Computed properties of Mg4Au4Cd3Ga (P-43m)

This crystal was derived from MgAuIn (F-43m; itself a constructed crystal) by replacing In by Ga, then replacing 75% of the Ga by Al in an ordered pattern, then replacing Al by Cd.

Our DFT code relaxed the cell in r2SCAN, with our DFT code's soft PAW datasets, plane waves to 500 eV, Gaussian smearing of 0.1 eV. A copy was also relaxed with PBEsol (our DFT code) and the machine-learned potential MACE-MPA-0.

Computing times, on virtual CPUs of a shared AMD EPYC server
Method | k-points | One run
r2SCAN (our DFT code) | 6×6×6 | 83 s on 1 CPU
PBEsol (our DFT code) | 6×6×6 | 48 s on 1 CPU
r2SCAN+rVV10 (VASP) | 6×6×6 | not given
TM (VASP) | 6×6×6 | not given
MACE-MPA-0 | n/a | 1.2 s on 1 CPU
One run is the wall time to compute the 12-atom cell from scratch, at fixed geometry with those k-points, plus any analysis of its bands, orbitals and charges, which differs between methods.

The density of states is a broadened average over interpolated bands, and can be 20% or more from the value at the Fermi level itself.

data_Mg4Au4Cd3Ga
_symmetry_space_group_name_H-M 'P-43m'
_symmetry_Int_Tables_number 215
_cell_length_a 6.381
_cell_length_b 6.381
_cell_length_c 6.381
_cell_angle_alpha 90
_cell_angle_beta 90
_cell_angle_gamma 90
loop_
_atom_site_label
_atom_site_fract_x
_atom_site_fract_y
_atom_site_fract_z
Mg1 0 0 0.5
Mg2 0.5 0.5 0.5
Cd1 0 0.5 0.5
Ga1 0 0 0
Au1 0.2391 0.2391 0.2391

At 0 K, r2SCAN finds no imaginary vibration at the zone centre.

Property | r2SCAN | PBEsol | MACE-MPA-0
Formation energy (eV/atom) | −0.357 | −0.322 | −0.351
Volume per atom (Å³) | 21.65 | 21.35 | 22.56
Bulk modulus (GPa) | n/a | 71 | 51
Density of states within 0.4 eV of E_F (states/eV per atom) | 0.42 | 0.43 | n/a
Highest phonon at Γ (cm⁻¹) | 224 | 228 | 202

It has no band gap in r2SCAN.